Relaxed point defects in MoRe4C3 (P-6m2)

Each is one defect in a periodic cell, named by the atoms that it adds and removes. Nearby atoms may have rearranged, and its site needn't be the most stable one. Unless it was free, the lattice is the bulk crystal's, which may come from another functional.

Cu in place of one Mo atom (C36CuMo11Re48), relaxed in r2SCAN:
96
Lattice="-8.571 -4.9485 0 8.571 -4.9485 0 0 0 12.696" pbc="T T T"
Mo -2.838 -8.25 0.001
Mo 2.843 -8.25 0.001
Cu 0.003 -8.246 0.001
Mo -7.145 -5.756 0.001
Mo -4.276 -5.776 0.001
Mo -1.414 -5.784 0.001
Mo 1.419 -5.784 0.001
Mo 4.281 -5.776 0.001
Mo 7.15 -5.755 0.001
Mo -2.854 -3.298 0.001
Mo 0.003 -3.29 0.001
Mo 2.86 -3.297 0.001
C -5.705 -6.601 1.44
C -2.851 -6.599 1.441
C 2.856 -6.599 1.441
C -4.276 -4.125 1.44
C -1.427 -4.115 1.44
C 1.432 -4.115 1.44
C 4.281 -4.125 1.439
C -2.86 -1.652 1.439
C 0.003 -1.644 1.441
C 0.003 -6.528 1.504
C -7.08 -4.156 1.504
C 7.086 -4.156 1.503
Re 0.003 -8.246 2.736
Re -7.128 -5.779 2.815
Re -4.281 -5.773 2.816
Re -1.426 -5.758 2.815
Re 1.432 -5.757 2.815
Re 4.287 -5.773 2.816
Re -5.699 -3.304 2.815
Re -2.854 -3.297 2.818
Re 0.003 -3.296 2.816
Re 2.86 -3.297 2.818
Re 5.704 -3.304 2.815
Re -1.438 -0.831 2.815
Re -1.424 -9.07 4.947
Re 1.429 -9.07 4.946
Re 0.002 -6.599 4.946
Re -5.71 -6.593 4.956
Re -2.847 -6.6 4.955
Re 2.852 -6.601 4.955
Re 5.715 -6.593 4.956
Re -4.285 -4.126 4.955
Re -1.422 -4.123 4.956
Re 1.427 -4.123 4.955
Re 4.29 -4.126 4.956
Re 0.003 -1.64 4.955
C -2.851 -8.25 6.349
C 0.003 -8.246 6.349
C -7.138 -5.766 6.349
C -4.278 -5.775 6.349
C -1.42 -5.773 6.349
C 1.425 -5.773 6.349
C 4.282 -5.775 6.349
C 7.144 -5.766 6.349
C -5.716 -3.302 6.349
C -2.854 -3.298 6.349
C 0.002 -3.291 6.349
C 2.859 -3.297 6.349
Re -5.71 -6.593 7.742
Re -2.847 -6.601 7.743
Re 2.852 -6.601 7.743
Re 5.715 -6.593 7.742
Re -4.285 -4.125 7.742
Re -1.422 -4.123 7.742
Re 1.427 -4.123 7.742
Re 4.29 -4.126 7.742
Re 0.003 -1.64 7.743
Re -1.424 -9.07 7.751
Re 1.43 -9.07 7.751
Re 0.003 -6.598 7.751
Re -7.128 -5.779 9.883
Re -4.281 -5.773 9.882
Re -1.426 -5.758 9.883
Re 1.432 -5.757 9.883
Re 4.287 -5.772 9.882
Re -5.699 -3.304 9.883
Re -2.854 -3.297 9.88
Re 0.003 -3.296 9.882
Re 2.86 -3.297 9.88
Re 5.704 -3.304 9.883
Re -1.438 -0.831 9.883
Re 0.003 -8.246 9.962
C 0.003 -6.528 11.194
C -7.08 -4.156 11.194
C 7.086 -4.156 11.195
C -5.705 -6.601 11.258
C -2.851 -6.599 11.257
C 2.856 -6.598 11.257
C -4.276 -4.125 11.258
C -1.427 -4.115 11.258
C 1.432 -4.115 11.258
C 4.281 -4.125 11.259
C -2.86 -1.652 11.259
C 0.003 -1.644 11.257

Cu in place of one Re atom (C36CuMo12Re47), relaxed in r2SCAN:
96
Lattice="-8.571 -4.9485 0 8.571 -4.9485 0 0 0 12.696" pbc="T T T"
Mo -2.856 -8.245 0.002
Mo -4.291 -5.77 0.005
Mo -1.43 -5.775 0.002
Mo 1.428 -5.78 0.005
Mo 4.287 -5.775 0.002
Mo -2.858 -3.297 0.002
Mo 0.002 -3.299 0.002
Mo 2.855 -3.299 0.002
Mo -1.423 -0.821 0.005
C -7.142 -4.124 1.425
C -1.428 -4.124 1.446
C 4.285 -4.124 1.446
C -1.426 -9.062 1.455
C -2.865 -6.594 1.453
C -0.008 -6.606 1.455
C 2.865 -6.606 1.455
C -4.288 -4.113 1.455
C 1.428 -4.132 1.453
C 0.01 -1.652 1.455
C 2.847 -1.652 1.455
C -2.849 -1.645 1.453
Re 0.012 -8.254 2.806
Re -2.861 -8.242 2.817
Re -7.142 -5.759 2.806
Re -4.298 -5.766 2.825
Re -1.435 -5.772 2.817
Re 1.428 -5.787 2.825
Re 4.292 -5.772 2.817
Re -5.726 -3.306 2.806
Re -2.853 -3.293 2.817
Re 0.003 -3.305 2.817
Re 2.854 -3.305 2.817
Re -1.416 -0.818 2.825
Cu -7.142 -4.124 4.943
Re -2.865 -6.593 4.953
Re -0.006 -6.595 4.955
Re 2.863 -6.595 4.955
Re -4.28 -4.12 4.955
Re -1.428 -4.124 4.954
Re 1.428 -4.133 4.953
Re 4.285 -4.124 4.954
Re 7.137 -4.12 4.955
Re 0 -1.656 4.955
Re 2.857 -1.656 4.955
Re -2.849 -1.645 4.953
C -2.862 -8.24 6.347
C -4.295 -5.768 6.335
C -1.438 -5.773 6.347
C 1.428 -5.784 6.335
C 4.295 -5.773 6.347
C -2.852 -3.291 6.347
C 0.004 -3.307 6.347
C 2.853 -3.307 6.347
C -1.419 -0.819 6.335
C -0.041 -8.224 6.399
C -5.673 -3.275 6.399
C 1.428 -0.873 6.399
Re -2.865 -6.593 7.742
Re -0.007 -6.593 7.737
Re 2.864 -6.593 7.737
Re -7.142 -4.124 7.658
Re -4.278 -4.12 7.737
Re -1.428 -4.124 7.741
Re 1.428 -4.133 7.742
Re 4.285 -4.124 7.741
Re 7.135 -4.12 7.737
Re -0.001 -1.658 7.737
Re 2.858 -1.658 7.737
Re -2.849 -1.645 7.742
Re -2.857 -8.244 9.88
Re 0 -8.248 9.872
Re -4.292 -5.77 9.888
Re -1.432 -5.774 9.88
Re 1.428 -5.781 9.888
Re 4.289 -5.774 9.88
Re -5.714 -3.299 9.872
Re -2.857 -3.296 9.88
Re 0.003 -3.301 9.88
Re 2.854 -3.301 9.88
Re -1.422 -0.821 9.888
Re 1.428 -0.824 9.872
C -1.427 -9.068 11.245
C -0.003 -6.602 11.245
C 2.86 -6.602 11.245
C -7.142 -4.124 11.237
C -4.287 -4.119 11.245
C -1.428 -4.124 11.244
C 4.285 -4.124 11.244
C 0.005 -1.65 11.245
C 2.852 -1.65 11.245
C -2.862 -6.595 11.251
C 1.428 -4.13 11.251
C -2.852 -1.646 11.251
Mo 0 -8.247 12.692
Mo -5.714 -3.299 12.692
Mo 1.428 -0.825 12.692

Cu in place of one C atom (C35CuMo12Re48), relaxed in r2SCAN:
96
Lattice="-8.571 -4.9485 0 8.571 -4.9485 0 0 0 12.696" pbc="T T T"
Mo 0.003 -8.246 0.001
Mo -7.137 -5.772 0.001
Mo -4.281 -5.773 0.001
Mo -1.425 -5.77 0.001
Mo 1.43 -5.769 0.001
Mo 4.286 -5.773 0.001
Mo 7.143 -5.772 0.001
Mo -5.71 -3.3 0.001
Mo -2.854 -3.297 0.001
Mo 0.003 -3.295 0.001
Mo 2.86 -3.298 0.001
Mo 5.715 -3.3 0.001
C -5.703 -6.599 1.443
C -2.851 -6.598 1.44
C 0.003 -6.592 1.444
C 2.856 -6.598 1.44
C 5.708 -6.599 1.443
C -7.136 -4.124 1.444
C -4.276 -4.128 1.443
C -1.424 -4.114 1.443
C 1.429 -4.114 1.443
C 4.281 -4.128 1.443
C 7.141 -4.124 1.444
C 0.003 -1.644 1.44
Re 0.003 -8.246 2.809
Re -4.277 -5.775 2.811
Re -1.431 -5.758 2.794
Re 1.437 -5.758 2.794
Re 4.282 -5.775 2.811
Re -5.697 -3.3 2.794
Re -2.854 -3.297 2.814
Re 0.003 -3.291 2.811
Re 2.86 -3.297 2.814
Re 5.702 -3.3 2.794
Re -1.435 -0.835 2.794
Re 1.44 -0.835 2.794
Re 0.003 -6.485 4.867
Re -7.044 -4.178 4.867
Re 7.049 -4.178 4.867
Re -5.702 -6.601 4.952
Re -2.844 -6.602 4.954
Re 2.849 -6.602 4.954
Re 5.707 -6.601 4.952
Re -4.274 -4.129 4.952
Re -1.425 -4.112 4.952
Re 1.43 -4.112 4.952
Re 4.28 -4.129 4.952
Re 0.003 -1.636 4.954
Cu 0.003 -8.246 6.349
C -7.127 -5.763 6.349
C -4.274 -5.777 6.349
C -1.412 -5.765 6.349
C 1.417 -5.765 6.349
C 4.279 -5.777 6.349
C 7.132 -5.763 6.349
C -5.712 -3.313 6.349
C -2.854 -3.298 6.349
C 0.003 -3.287 6.349
C 2.86 -3.298 6.349
C 5.718 -3.313 6.349
Re -5.702 -6.6 7.746
Re -2.844 -6.602 7.744
Re 2.849 -6.602 7.744
Re 5.707 -6.6 7.746
Re -4.275 -4.129 7.746
Re -1.424 -4.112 7.746
Re 1.43 -4.112 7.746
Re 4.28 -4.129 7.746
Re 0.003 -1.636 7.744
Re 0.002 -6.485 7.831
Re -7.044 -4.178 7.831
Re 7.049 -4.178 7.831
Re 0.003 -8.246 9.889
Re -4.277 -5.775 9.887
Re -1.431 -5.758 9.904
Re 1.437 -5.758 9.904
Re 4.282 -5.775 9.887
Re -5.697 -3.3 9.904
Re -2.854 -3.297 9.884
Re 0.003 -3.29 9.887
Re 2.86 -3.298 9.884
Re 5.702 -3.3 9.904
Re -1.435 -0.835 9.904
Re 1.44 -0.835 9.904
C -5.703 -6.599 11.255
C -2.851 -6.598 11.258
C 0.003 -6.592 11.253
C 2.856 -6.598 11.258
C 5.708 -6.599 11.255
C -7.136 -4.124 11.253
C -4.276 -4.128 11.255
C -1.424 -4.114 11.255
C 1.429 -4.114 11.255
C 4.281 -4.128 11.255
C 7.141 -4.124 11.253
C 0.003 -1.644 11.258
